Relaxed point defects in YPrSiTeO4 (Pbcm)

Each is one defect in a periodic cell, named by the atoms that it adds and removes. Nearby atoms may have rearranged, and its site needn't be the most stable one. Unless it was free, the lattice is the bulk crystal's, which may come from another functional.

Pr in place of one O atom (O63Pr17Si16Te16Y16, charge -2, atomic moments summing to 0.7 μB), loosely relaxed in r2SCAN:
128
Lattice="0 7.1744 -11.4764 0 7.1744 11.4764 12.203 7.1744 0" pbc="T T T"
Te 3.592 9.878 -8.694
Pr 6.735 10.897 -8.634
Te 8.644 13.523 -8.592
Pr 11.554 14.573 -8.592
O 6.419 9.027 -7.041
O 0.354 9.075 -7.019
O 5.768 12.621 -7.019
O 11.828 12.629 -6.99
O 1.7 11.312 -6.087
O 7.794 11.282 -6.053
O 10.535 14.902 -6.07
O 4.352 7.711 -5.937
Si 5.378 8.962 -5.769
Y 8.431 8.965 -5.773
Si 0.693 5.38 -5.725
Y 2.379 8.99 -5.74
Y 9.829 12.546 -5.724
Y 3.747 12.571 -5.737
Si 6.814 12.553 -5.737
Si 11.509 16.176 -5.742
O 10.479 10.231 -5.474
O 4.401 10.252 -5.487
O 7.815 13.817 -5.455
O 1.644 6.654 -5.339
O 0.36 8.944 -4.47
O 6.43 8.908 -4.481
O 5.774 12.492 -4.457
O 11.846 12.461 -4.45
Te 2.549 4.468 -2.871
Pr 0.656 7 -2.916
Pr 6.765 7.01 -2.884
Te 9.689 8.005 -2.868
Pr 5.493 10.592 -2.861
Pr 11.57 10.579 -2.877
Te 8.679 11.541 -2.912
Te 2.53 11.6 -2.905
Te 9.759 15.197 -2.93
Te 3.581 8.017 -2.847
Pr 6.836 14.172 -2.793
Pr 11.587 17.766 -2.847
O 6.587 16.243 -1.358
O 0.324 1.767 -1.297
O 5.821 5.357 -1.286
O 0.382 8.885 -1.271
O 6.452 8.908 -1.274
O 6.08 12.297 -1.34
O 11.904 12.497 -1.306
O 11.862 19.692 -1.28
Pr 4.115 13.577 -0.818
O 8.038 13.854 -0.487
O 4.479 3.117 -0.414
O 1.735 6.625 -0.318
O 7.813 6.717 -0.301
O 4.326 10.049 -0.257
O 10.531 10.282 -0.318
O 1.604 13.928 -0.309
O 10.564 17.435 -0.332
Y 2.39 1.939 -0.061
Y 9.853 12.609 -0.054
Si 5.379 16.017 -0.118
Y 8.47 16.192 -0.055
Y 3.811 5.281 0.024
Si 0.724 5.384 -0.018
Si 6.865 5.419 -0.007
Y 2.364 8.763 0.014
Si 5.419 8.88 0.015
Si 11.505 9.007 0
Y 8.476 9.143 -0.039
Si 0.685 12.628 0.017
Si 11.524 16.158 -0.002
Y 9.842 19.829 -0.035
Si 6.834 12.766 0.105
O 1.707 4.123 0.298
O 4.496 7.574 0.345
O 10.486 7.771 0.309
O 10.544 14.897 0.303
O 7.903 18.543 0.269
O 1.519 11.273 0.404
O 7.906 11.449 0.399
Y 3.595 11.769 1.091
O 6.474 16.344 1.191
O 0.337 1.905 1.28
O 5.826 5.417 1.282
O 0.354 9.01 1.294
O 6.459 9.043 1.289
O 11.901 12.645 1.268
O 11.822 19.896 1.289
O 5.705 12.203 1.373
Pr 5.511 14.478 2.52
Te 2.569 6.306 2.85
Pr 11.555 14.529 2.838
Te 9.68 17.123 2.843
Pr 0.684 3.783 2.863
Pr 5.524 7.309 2.868
Te 9.723 9.981 2.882
Pr 6.832 10.92 2.933
Pr 0.544 10.971 2.88
Te 8.615 13.574 2.85
Te 3.468 9.709 2.998
Te 2.45 13.608 3.095
O 0.303 9.038 4.44
O 11.865 12.641 4.44
O 6.449 9.014 4.46
O 5.754 12.63 4.453
O 4.417 7.696 5.43
O 7.799 11.306 5.424
O 10.481 14.866 5.412
O 1.664 11.276 5.456
Si 0.71 5.397 5.718
Y 2.309 8.99 5.749
Si 5.397 8.969 5.744
Si 6.804 12.579 5.717
Y 9.838 12.559 5.727
Si 11.457 16.137 5.715
Y 8.476 8.958 5.75
Y 3.754 12.604 5.773
O 1.687 6.672 6.008
O 4.419 10.253 5.999
O 10.514 10.26 6.033
O 7.803 13.835 6.04
O 0.295 8.895 6.995
O 6.454 8.909 7.011
O 5.785 12.511 7.019
O 11.873 12.494 7
Te 3.469 8.235 8.444
Pr 0.637 7.011 8.611
Pr 5.532 10.62 8.634
Te 8.675 11.612 8.573

Pr in place of one O atom (O63Pr17Si16Te16Y16, charge -4, atomic moments summing to 0.5 μB), loosely relaxed in r2SCAN:
128
Lattice="0 7.1744 -11.4764 0 7.1744 11.4764 12.203 7.1744 0" pbc="T T T"
Te 3.59 9.868 -8.735
Pr 6.74 10.859 -8.672
Te 8.659 13.499 -8.623
Pr 11.553 14.568 -8.608
O 6.42 9.033 -7.037
O 0.358 9.07 -7.024
O 5.786 12.602 -7.039
O 11.84 12.626 -7.004
O 1.691 11.314 -6.111
O 7.821 11.272 -6.065
O 10.546 14.888 -6.067
O 4.353 7.714 -5.917
Y 2.386 8.993 -5.754
Si 5.373 8.976 -5.768
Y 8.418 8.972 -5.772
Si 6.837 12.542 -5.757
Si 0.704 5.383 -5.74
Y 9.834 12.543 -5.743
Y 3.766 12.56 -5.725
Si 11.512 16.168 -5.749
O 10.473 10.241 -5.473
O 4.374 10.256 -5.546
O 7.846 13.806 -5.524
O 1.653 6.66 -5.358
O 0.368 8.935 -4.482
O 6.419 8.939 -4.479
O 5.8 12.468 -4.487
O 11.856 12.466 -4.466
Te 2.49 11.574 -2.951
Te 2.556 4.499 -2.878
Pr 0.655 7.014 -2.923
Pr 6.747 7.047 -2.873
Te 9.683 8.012 -2.858
Pr 11.561 10.59 -2.886
Te 8.666 11.564 -2.896
Te 9.729 15.172 -2.926
Pr 11.564 17.761 -2.867
Te 3.585 8.036 -2.845
Pr 5.451 10.68 -2.758
Pr 6.719 14.132 -2.659
O 6.616 16.286 -1.376
O 0.304 1.813 -1.307
O 5.809 5.355 -1.286
O 0.386 8.89 -1.279
O 11.907 12.508 -1.314
O 11.835 19.667 -1.293
O 6.466 8.918 -1.249
O 6.091 12.276 -1.174
Pr 3.973 13.538 -0.894
O 8.038 13.892 -0.478
O 4.473 3.086 -0.445
O 1.735 6.633 -0.316
O 7.8 6.712 -0.312
O 4.334 10.03 -0.276
O 10.53 10.31 -0.3
O 1.481 13.989 -0.348
O 10.559 17.433 -0.34
Si 5.371 15.955 -0.181
Y 2.375 1.914 -0.078
Y 9.832 12.645 -0.067
Y 8.467 16.185 -0.072
Y 9.831 19.843 -0.05
Y 3.809 5.244 0.029
Si 0.723 5.391 -0.023
Si 6.86 5.413 -0.015
Y 2.372 8.771 0.005
Si 5.429 8.87 0.031
Si 11.497 9.025 -0.002
Y 8.474 9.228 -0.031
Si 0.666 12.629 -0.003
Si 11.528 16.166 -0.012
O 1.705 4.13 0.288
O 4.507 7.562 0.35
O 10.48 7.788 0.303
Si 6.819 12.826 0.26
O 10.561 14.899 0.303
O 7.896 18.538 0.266
O 1.519 11.289 0.38
O 7.952 11.475 0.467
Y 3.672 11.795 1.044
O 6.469 16.301 1.153
O 0.334 1.913 1.275
O 5.823 5.4 1.276
O 0.364 9.019 1.28
O 6.466 9.034 1.305
O 11.907 12.649 1.265
O 11.81 19.893 1.277
O 5.751 12.092 1.546
Pr 5.583 14.414 2.491
Te 2.57 6.302 2.845
Pr 0.6 10.984 2.845
Pr 11.547 14.536 2.829
Te 9.686 17.115 2.834
Pr 0.689 3.782 2.856
Pr 5.539 7.297 2.873
Te 9.753 9.95 2.911
Te 8.647 13.562 2.896
Te 3.468 9.721 2.969
Pr 6.88 10.877 3.014
Te 2.476 13.606 3.056
O 0.294 9.049 4.436
O 11.872 12.652 4.428
O 6.46 8.967 4.488
O 5.761 12.625 4.49
O 4.411 7.679 5.432
O 1.681 11.283 5.45
O 10.478 14.875 5.428
O 7.796 11.301 5.465
Si 0.712 5.404 5.71
Y 2.301 8.989 5.735
Si 6.806 12.581 5.749
Y 9.844 12.565 5.718
Si 11.451 16.148 5.712
Si 5.394 8.945 5.762
Y 8.472 8.922 5.8
Y 3.764 12.608 5.758
O 1.689 6.676 5.996
O 4.435 10.251 5.979
O 10.521 10.251 6.046
O 7.801 13.841 6.061
O 0.289 8.909 6.988
O 6.448 8.887 7.028
O 5.78 12.524 7.045
O 11.861 12.505 6.98
Te 3.453 8.266 8.433
Pr 0.654 7.02 8.625
Pr 5.534 10.62 8.628
Te 8.677 11.635 8.572

Pr in place of one Te atom (O64Pr17Si16Te15Y16, charge +1), loosely relaxed in r2SCAN:
128
Lattice="0 7.1744 -11.4764 0 7.1744 11.4764 12.203 7.1744 0" pbc="T T T"
Te 3.612 9.991 -8.613
Pr 6.744 10.952 -8.612
Te 8.635 13.584 -8.615
Pr 11.571 14.557 -8.611
O 0.369 9.025 -7.011
O 6.446 9.034 -7.012
O 5.813 12.609 -7.026
O 11.869 12.62 -7.031
O 4.398 7.692 -6.052
O 1.693 11.296 -6.101
O 10.513 14.901 -6.052
O 7.828 11.276 -6.037
Y 3.792 12.489 -5.898
Si 0.705 5.367 -5.756
Y 9.848 12.541 -5.767
Si 11.509 16.16 -5.752
Si 5.4 8.947 -5.741
Y 2.365 8.99 -5.744
Y 8.457 8.977 -5.708
Si 6.839 12.541 -5.731
O 1.678 6.638 -5.423
O 4.411 10.209 -5.419
O 10.547 10.208 -5.416
O 7.816 13.812 -5.422
O 0.346 8.907 -4.464
O 6.433 8.87 -4.451
O 5.781 12.453 -4.471
O 11.858 12.456 -4.477
Pr 0.598 6.974 -2.985
Pr 6.756 6.961 -2.858
Te 3.552 7.93 -2.874
Te 9.682 7.988 -2.865
Pr 5.45 10.551 -2.887
Pr 11.565 10.564 -2.858
Te 2.498 11.559 -2.926
Te 8.655 11.565 -2.87
Pr 6.753 14.135 -2.891
Te 9.683 15.161 -2.885
Pr 11.566 17.741 -2.89
Te 2.497 4.383 -2.82
O 0.346 1.732 -1.282
O 5.78 5.277 -1.279
O 0.335 8.8 -1.292
O 6.434 8.875 -1.296
O 5.77 12.464 -1.314
O 6.433 16.046 -1.298
O 11.858 19.633 -1.27
O 11.975 12.633 -1.178
O 4.409 3.033 -0.328
O 7.815 6.638 -0.327
O 4.411 10.225 -0.329
O 10.557 10.277 -0.322
O 1.679 13.813 -0.324
O 7.796 13.801 -0.328
O 10.547 17.382 -0.335
Y 2.386 9.078 -0.185
Y 3.749 12.601 -0.065
Y 2.365 1.814 0
Si 6.838 5.366 -0.018
Si 5.397 8.948 -0.009
Y 8.464 8.967 0.009
Si 11.508 8.985 0.004
Si 0.705 12.542 0.009
Si 6.806 12.532 -0.019
Y 9.848 12.549 0.013
Si 5.4 16.122 -0.008
Si 11.498 16.095 -0.005
Y 8.456 16.153 -0.042
Y 9.847 19.716 0.019
Si 0.764 5.452 0.137
Y 3.793 5.312 0.151
O 1.849 6.695 0.228
O 4.407 7.692 0.32
O 10.511 7.727 0.303
O 1.697 11.275 0.29
O 7.808 11.276 0.286
O 4.4 14.866 0.303
O 10.44 14.882 0.333
O 7.829 18.451 0.287
O 1.693 4.122 0.354
O 5.726 12.589 1.236
O 0.368 1.849 1.265
O 5.813 5.432 1.278
O 0.336 8.97 1.281
O 6.443 9.047 1.26
O 6.447 16.208 1.263
O 11.869 19.796 1.283
O 11.938 12.737 1.418
Pr 0.668 3.77 2.865
Pr 1.863 7.158 2.862
Pr 5.454 7.318 2.863
Te 3.497 9.804 2.865
Te 9.684 10.003 2.866
Pr 0.632 10.917 2.864
Pr 6.696 10.897 2.865
Te 2.535 13.474 2.864
Te 8.426 13.483 2.863
Pr 5.419 14.526 2.863
Pr 11.061 14.648 2.865
Te 9.652 17.305 2.863
O 11.939 12.738 4.311
O 0.338 8.969 4.447
O 6.441 9.045 4.468
O 5.725 12.59 4.492
O 4.405 7.693 5.41
O 1.698 11.275 5.441
O 7.805 11.275 5.441
O 10.442 14.882 5.393
O 1.849 6.695 5.502
Si 0.765 5.451 5.591
Si 5.396 8.947 5.737
Y 8.464 8.965 5.718
Si 6.806 12.533 5.747
Y 9.848 12.549 5.714
Si 11.499 16.095 5.732
Y 3.748 12.602 5.793
Y 2.387 9.078 5.914
O 4.412 10.226 6.059
O 10.558 10.277 6.052
O 7.796 13.8 6.056
O 11.975 12.632 6.906
O 0.336 8.8 7.019
O 6.434 8.873 7.023
O 5.769 12.465 7.042
Te 3.55 7.93 8.606
Pr 5.451 10.55 8.613
Te 8.655 11.563 8.599
Pr 0.597 6.973 8.712

Pr in place of one Te atom (O64Pr17Si16Te15Y16, charge +3), loosely relaxed in r2SCAN:
128
Lattice="0 7.1744 -11.4764 0 7.1744 11.4764 12.203 7.1744 0" pbc="T T T"
Pr 6.769 11.011 -8.611
Te 8.648 13.573 -8.614
Pr 11.548 14.5 -8.611
O 6.371 9.108 -7.071
O 0.351 8.975 -7.01
O 11.874 12.614 -7.034
O 5.86 12.667 -6.96
O 4.351 7.771 -6.134
O 1.637 11.203 -6.012
O 7.854 11.276 -6.013
O 10.497 14.875 -6.033
Si 0.714 5.359 -5.761
Si 5.372 8.999 -5.764
Y 2.331 9.013 -5.656
Y 8.465 8.989 -5.737
Y 3.85 12.525 -5.697
Si 6.883 12.548 -5.684
Y 9.862 12.539 -5.748
Si 11.492 16.132 -5.741
O 1.679 6.633 -5.415
O 4.374 10.245 -5.429
O 10.57 10.186 -5.431
O 7.863 13.811 -5.367
O 0.327 8.879 -4.451
O 6.418 8.89 -4.494
O 11.869 12.436 -4.482
O 5.823 12.445 -4.416
Pr 0.594 6.95 -2.974
Te 2.509 4.356 -2.858
Pr 6.78 6.965 -2.903
Te 3.57 7.891 -2.871
Te 9.687 7.967 -2.903
Pr 11.56 10.54 -2.88
Te 2.505 11.528 -2.886
Pr 11.56 17.715 -2.868
Pr 5.474 10.543 -2.84
Te 8.655 11.546 -2.838
Pr 6.78 14.138 -2.845
Te 9.691 15.144 -2.845
O 0.327 1.703 -1.297
O 5.821 5.269 -1.332
O 0.358 8.771 -1.263
O 6.436 8.862 -1.288
O 5.757 12.48 -1.285
O 6.418 16.065 -1.254
O 11.869 19.612 -1.265
O 11.962 12.635 -1.173
O 7.861 6.636 -0.383
O 4.371 3.068 -0.316
O 4.424 10.225 -0.308
O 10.552 10.261 -0.309
O 1.68 13.808 -0.331
O 7.782 13.817 -0.314
O 10.569 17.361 -0.318
Y 2.395 9.073 -0.164
Y 2.33 1.836 -0.091
Si 6.883 5.373 -0.066
Y 3.738 12.624 -0.052
Y 3.851 5.349 -0.049
Si 5.401 8.939 0
Y 8.467 8.966 -0.022
Si 11.491 8.956 -0.007
Si 0.715 12.535 0.014
Si 6.795 12.547 0.007
Y 9.83 12.564 -0.031
Si 11.516 16.071 0.018
Si 5.372 16.173 0.017
Y 8.465 16.164 -0.011
Y 9.861 19.715 0
Si 0.762 5.386 0.127
O 1.634 4.028 0.268
O 1.882 6.603 0.277
O 4.402 7.685 0.307
O 10.494 7.701 0.283
O 1.711 11.277 0.332
O 7.784 11.286 0.318
O 7.856 18.45 0.262
O 4.351 14.944 0.386
O 10.457 14.86 0.363
O 5.861 5.49 1.212
O 0.349 1.798 1.261
O 0.36 8.934 1.31
O 6.444 9.026 1.273
O 5.715 12.627 1.266
O 6.371 16.283 1.323
O 11.874 19.79 1.286
O 11.968 12.688 1.442
Pr 0.472 3.635 2.862
Te 3.52 3.994 2.864
Pr 1.923 6.921 2.864
Pr 5.557 7.3 2.863
Te 3.45 9.664 2.864
Te 9.625 9.94 2.864
Pr 0.607 10.924 2.864
Pr 6.68 10.902 2.865
Te 8.409 13.48 2.864
Te 2.537 13.567 2.865
Pr 5.424 14.566 2.864
Pr 11.104 14.611 2.864
Te 9.672 17.267 2.864
O 11.971 12.687 4.285
O 0.361 8.934 4.417
O 6.442 9.025 4.454
O 5.714 12.628 4.462
O 4.4 7.686 5.422
O 1.712 11.276 5.398
O 7.781 11.285 5.409
O 10.457 14.859 5.365
O 1.882 6.603 5.452
Si 0.762 5.386 5.601
Si 5.4 8.938 5.728
Si 6.793 12.547 5.721
Si 11.516 16.07 5.709
Y 8.466 8.965 5.75
Y 3.738 12.625 5.781
Y 9.83 12.564 5.757
Y 2.395 9.072 5.89
O 4.425 10.225 6.037
O 10.552 10.261 6.037
O 7.781 13.816 6.041
O 11.962 12.634 6.9
O 0.359 8.77 6.991
O 6.436 8.86 7.017
O 5.756 12.481 7.014
Te 3.572 7.892 8.601
Pr 5.473 10.542 8.566
Te 8.655 11.544 8.564
Pr 0.592 6.949 8.701

Pr in place of one Te atom (O64Pr17Si16Te15Y16, charge +5), loosely relaxed in r2SCAN:
128
Lattice="0 7.1744 -11.4764 0 7.1744 11.4764 12.203 7.1744 0" pbc="T T T"
Pr 6.791 11.005 -8.612
Te 8.646 13.584 -8.613
Pr 11.566 14.51 -8.612
O 6.34 9.116 -7.096
O 0.369 8.99 -6.999
O 11.872 12.615 -7.038
O 5.895 12.657 -6.949
O 4.328 7.776 -6.125
O 1.644 11.221 -6.061
O 7.879 11.265 -6.01
O 10.504 14.882 -6.04
Si 0.71 5.347 -5.761
Si 5.354 9.009 -5.78
Y 8.456 9.006 -5.71
Si 6.906 12.532 -5.668
Y 9.872 12.549 -5.736
Si 11.499 16.135 -5.734
Y 2.327 9.033 -5.559
Y 3.869 12.573 -5.616
O 10.586 10.16 -5.454
O 4.346 10.26 -5.488
O 1.678 6.613 -5.397
O 7.882 13.798 -5.355
O 6.397 8.904 -4.506
O 11.864 12.419 -4.482
O 0.319 8.865 -4.431
O 5.844 12.425 -4.401
Pr 0.588 6.918 -2.961
Te 2.486 4.283 -2.856
Pr 6.787 6.951 -2.915
Te 3.58 7.841 -2.851
Te 9.701 7.928 -2.92
Pr 11.552 10.5 -2.915
Te 2.488 11.452 -2.892
Pr 5.48 10.521 -2.813
Te 8.645 11.505 -2.847
Pr 6.788 14.125 -2.833
Te 9.705 15.102 -2.827
Pr 11.547 17.674 -2.833
O 0.319 1.69 -1.317
O 5.844 5.25 -1.348
O 6.446 8.839 -1.276
O 5.742 12.468 -1.286
O 11.865 19.593 -1.267
O 0.357 8.743 -1.235
O 6.397 16.079 -1.243
O 11.966 12.642 -1.128
O 7.882 6.623 -0.394
O 1.68 13.788 -0.351
O 4.345 3.086 -0.26
O 4.437 10.204 -0.303
O 10.554 10.262 -0.322
O 7.761 13.809 -0.326
O 10.586 17.335 -0.294
Y 2.326 1.859 -0.187
Y 2.408 9.079 -0.201
Y 3.868 5.4 -0.134
Si 6.907 5.357 -0.081
Y 3.729 12.635 -0.056
Y 9.797 12.577 -0.131
Si 5.417 8.923 0.014
Y 8.484 8.968 -0.041
Si 11.498 8.961 -0.013
Si 0.71 12.523 0.013
Si 6.777 12.537 0.008
Si 11.515 16.033 0.045
Si 5.353 16.184 0.031
Y 8.456 16.18 -0.038
Y 9.872 19.724 -0.013
Si 0.794 5.422 0.147
O 1.906 6.65 0.241
O 1.644 4.048 0.313
O 4.424 7.669 0.347
O 10.503 7.708 0.292
O 1.695 11.256 0.348
O 7.775 11.283 0.316
O 7.88 18.438 0.26
O 10.431 14.837 0.381
O 4.327 14.95 0.377
O 5.895 5.481 1.2
O 0.368 1.814 1.251
O 6.459 9.017 1.292
O 5.698 12.618 1.267
O 6.34 16.291 1.347
O 11.872 19.789 1.289
O 0.344 8.856 1.364
O 12.093 12.793 1.521
Pr 0.457 3.624 2.863
Te 3.468 4.566 2.869
Pr 1.769 7.107 2.861
Pr 5.64 7.274 2.863
Te 3.46 9.666 2.864
Te 9.636 9.971 2.867
Pr 0.599 10.931 2.864
Pr 6.667 10.898 2.865
Te 8.356 13.481 2.863
Te 2.533 13.578 2.867
Pr 5.412 14.543 2.864
Pr 10.942 14.564 2.863
Te 9.672 17.28 2.863
O 12.095 12.795 4.206
O 0.344 8.854 4.363
O 6.458 9.016 4.437
O 5.697 12.618 4.462
O 10.432 14.837 5.345
O 4.423 7.668 5.383
O 1.693 11.255 5.379
O 7.773 11.283 5.411
O 1.907 6.649 5.489
Si 0.794 5.421 5.581
Si 5.416 8.922 5.714
Si 6.776 12.538 5.721
Si 11.515 16.032 5.682
Y 8.483 8.968 5.771
Y 3.729 12.635 5.786
Y 2.408 9.079 5.929
Y 9.796 12.575 5.859
O 4.437 10.204 6.031
O 10.556 10.261 6.052
O 7.76 13.809 6.054
O 11.965 12.642 6.855
O 0.358 8.742 6.963
O 6.445 8.838 7.005
O 5.742 12.469 7.014
Pr 5.48 10.522 8.54
Te 3.586 7.842 8.58
Te 8.651 11.499 8.573
Pr 0.585 6.918 8.689

Pr in place of one Te atom (O64Pr17Si16Te15Y16, charge -1, atomic moments summing to 1.1 μB), loosely relaxed in r2SCAN:
128
Lattice="0 7.1744 -11.4764 0 7.1744 11.4764 12.203 7.1744 0" pbc="T T T"
Te 3.6 10.123 -8.614
Pr 6.785 10.942 -8.607
Te 8.7 13.497 -8.611
Pr 11.577 14.563 -8.608
O 0.345 9.025 -6.997
O 6.429 9.045 -7.007
O 5.845 12.588 -7.007
O 11.866 12.632 -7.023
O 4.39 7.698 -6.062
O 1.671 11.261 -6.071
O 7.842 11.257 -6.016
O 10.499 14.886 -6.04
Y 2.351 8.974 -5.759
Y 3.779 12.485 -5.844
Y 9.85 12.533 -5.753
Si 0.705 5.383 -5.75
Si 5.385 8.951 -5.732
Y 8.454 8.953 -5.738
Si 6.852 12.522 -5.714
Si 11.49 16.147 -5.736
O 1.676 6.654 -5.418
O 4.398 10.21 -5.405
O 10.485 10.222 -5.372
O 7.831 13.797 -5.42
O 0.333 8.899 -4.454
O 6.425 8.873 -4.451
O 5.793 12.45 -4.452
O 11.858 12.466 -4.474
Pr 6.752 6.949 -2.878
Pr 0.62 6.976 -2.945
Te 3.563 7.941 -2.852
Te 9.673 7.972 -2.869
Pr 5.442 10.546 -2.865
Pr 11.562 10.568 -2.859
Te 2.507 11.564 -2.902
Pr 6.752 14.136 -2.875
Te 9.679 15.149 -2.87
Pr 11.561 17.739 -2.877
Te 2.5 4.401 -2.834
Te 8.633 11.559 -2.845
O 0.339 1.723 -1.29
O 5.81 5.266 -1.303
O 0.338 8.832 -1.29
O 6.418 8.834 -1.294
O 5.766 12.472 -1.291
O 11.958 12.574 -1.252
O 6.435 16.048 -1.296
O 11.871 19.646 -1.273
O 4.426 10.227 -0.359
O 4.405 3.029 -0.343
O 7.846 6.618 -0.33
O 10.529 10.247 -0.337
O 1.69 13.831 -0.327
O 7.79 13.824 -0.326
O 10.536 17.395 -0.338
Y 2.363 9.039 -0.086
Y 2.36 1.815 0.008
Si 6.875 5.334 -0.05
Si 5.388 8.95 0
Y 8.467 8.968 -0.023
Si 11.5 8.973 -0.006
Si 0.718 12.561 0.004
Y 3.749 12.569 -0.015
Si 6.811 12.554 -0.008
Y 9.849 12.56 -0.007
Si 5.397 16.126 -0.014
Y 8.476 16.129 -0.002
Si 11.506 16.122 0.002
Y 9.867 19.709 0.012
Si 0.724 5.407 0.095
O 1.764 6.677 0.134
Y 3.79 5.31 0.157
O 1.676 4.101 0.339
O 10.507 7.712 0.297
O 1.714 11.304 0.296
O 7.803 11.294 0.303
O 4.401 14.873 0.318
O 10.495 14.877 0.322
O 7.872 18.424 0.255
O 4.378 7.714 0.387
O 5.878 5.4 1.249
O 6.471 9.055 1.235
O 0.354 1.851 1.253
O 0.346 9.054 1.273
O 5.75 12.633 1.256
O 11.774 12.582 1.276
O 6.44 16.222 1.262
O 11.88 19.807 1.278
Pr 5.589 7.296 2.827
Te 3.593 10.004 2.843
Pr 0.595 3.803 2.867
Pr 2.534 7.025 2.888
Te 9.653 9.945 2.865
Pr 0.649 10.943 2.872
Pr 6.735 10.94 2.859
Te 8.55 13.546 2.87
Te 2.513 13.586 2.87
Pr 11.414 14.517 2.881
Pr 5.445 14.556 2.866
Te 9.678 17.142 2.867
O 0.266 9.099 4.476
O 6.455 9.051 4.473
O 5.737 12.622 4.468
O 11.766 12.578 4.47
O 4.365 7.697 5.322
O 1.7 11.305 5.42
O 7.792 11.289 5.425
O 10.466 14.874 5.431
O 1.753 6.649 5.637
Si 0.71 5.385 5.653
Si 5.368 8.939 5.706
Y 2.329 9.006 5.744
Y 8.45 8.967 5.742
Y 3.731 12.538 5.736
Si 6.795 12.544 5.735
Y 9.833 12.557 5.751
Si 11.461 16.132 5.758
O 4.407 10.218 6.058
O 10.519 10.246 6.068
O 7.769 13.816 6.064
O 0.312 8.833 7.029
O 6.399 8.832 7.004
O 5.752 12.458 7.019
O 11.948 12.554 7.001
Te 3.563 7.939 8.57
Pr 5.425 10.543 8.592
Te 8.634 11.551 8.575
Pr 0.623 6.982 8.668

Pr in place of one Te atom (O64Pr17Si16Te15Y16, charge -3), loosely relaxed in r2SCAN:
128
Lattice="0 7.1744 -11.4764 0 7.1744 11.4764 12.203 7.1744 0" pbc="T T T"
Te 3.633 10.161 -8.614
Pr 6.796 10.949 -8.61
Te 8.735 13.482 -8.612
Pr 11.577 14.607 -8.606
O 0.356 9.01 -6.958
O 6.438 9.043 -7.005
O 5.886 12.578 -7.001
O 11.873 12.644 -7.016
O 4.402 7.685 -6.062
O 1.655 11.237 -6.046
O 7.864 11.252 -5.996
Y 3.752 12.461 -6.024
O 10.491 14.887 -6.022
Y 9.861 12.538 -5.76
Si 0.709 5.393 -5.743
Si 5.389 8.943 -5.735
Y 2.349 8.97 -5.747
Y 8.457 8.95 -5.742
Si 6.864 12.512 -5.694
Si 11.492 16.139 -5.713
O 1.686 6.657 -5.412
O 4.401 10.197 -5.41
O 10.489 10.229 -5.372
O 7.839 13.795 -5.416
O 6.427 8.872 -4.45
O 11.86 12.476 -4.468
O 0.324 8.884 -4.424
O 5.808 12.442 -4.44
Pr 0.635 6.977 -2.909
Pr 6.731 6.957 -2.868
Te 9.659 7.982 -2.87
Pr 5.411 10.551 -2.881
Pr 11.571 10.569 -2.863
Te 2.496 11.565 -2.896
Pr 6.731 14.13 -2.877
Te 9.66 15.155 -2.878
Pr 11.569 17.745 -2.881
Te 2.501 4.407 -2.845
Te 3.564 7.946 -2.846
Te 8.636 11.562 -2.84
O 0.323 1.707 -1.318
O 5.807 5.262 -1.307
O 0.31 8.836 -1.297
O 6.391 8.828 -1.284
O 5.761 12.456 -1.293
O 11.939 12.546 -1.265
O 6.428 16.047 -1.299
O 11.862 19.651 -1.277
O 10.491 17.402 -0.374
O 4.399 3.017 -0.337
O 7.838 6.619 -0.331
O 4.407 10.22 -0.347
O 10.523 10.242 -0.344
O 1.69 13.828 -0.335
O 7.78 13.824 -0.334
Si 6.864 5.334 -0.054
Y 2.35 1.787 0.012
Si 5.362 8.942 0.015
Y 2.332 9 -0.006
Y 8.447 8.973 -0.013
Si 11.49 8.962 -0.03
Y 3.742 12.509 0.036
Si 6.81 12.548 -0.017
Si 0.71 12.568 0
Y 9.847 12.559 -0.002
Si 5.39 16.114 -0.014
Y 8.458 16.125 -0.004
Si 11.466 16.138 -0.022
Y 9.861 19.714 0.014
Si 0.719 5.377 0.078
O 1.747 6.648 0.051
O 7.867 18.425 0.246
O 1.651 4.056 0.3
Y 3.756 5.272 0.291
O 10.485 7.711 0.274
O 1.694 11.312 0.322
O 7.81 11.296 0.295
O 4.406 14.854 0.313
O 10.475 14.876 0.289
O 4.363 7.706 0.432
O 0.351 1.83 1.217
O 6.461 9.07 1.231
O 5.89 5.399 1.255
O 0.274 9.113 1.251
O 5.764 12.629 1.253
O 11.771 12.573 1.255
O 6.439 16.217 1.256
O 11.872 19.822 1.272
Pr 0.616 3.792 2.865
Pr 2.625 7.085 2.859
Pr 5.619 7.291 2.863
Te 9.654 9.95 2.869
Te 3.658 10.133 2.863
Pr 0.687 10.952 2.864
Pr 6.751 10.953 2.866
Te 8.586 13.55 2.866
Te 2.497 13.648 2.865
Pr 5.45 14.541 2.863
Pr 11.53 14.507 2.866
Te 9.677 17.114 2.865
O 0.272 9.118 4.481
O 6.462 9.071 4.498
O 5.76 12.632 4.478
O 11.772 12.575 4.475
O 4.361 7.71 5.296
O 1.698 11.313 5.417
O 7.806 11.296 5.435
O 10.476 14.878 5.441
Si 0.718 5.38 5.654
O 1.748 6.65 5.681
Si 5.363 8.945 5.714
Y 2.332 8.998 5.728
Y 8.448 8.973 5.743
Y 3.739 12.516 5.7
Si 6.807 12.55 5.747
Y 9.845 12.56 5.731
Si 11.466 16.14 5.755
O 4.408 10.223 6.078
O 10.524 10.243 6.077
O 7.778 13.825 6.065
O 0.313 8.84 7.027
O 6.391 8.826 7.014
O 5.759 12.459 7.023
O 11.939 12.548 6.996
Pr 0.636 6.976 8.641
Te 3.559 7.949 8.576
Pr 5.411 10.55 8.606
Te 8.637 11.565 8.567
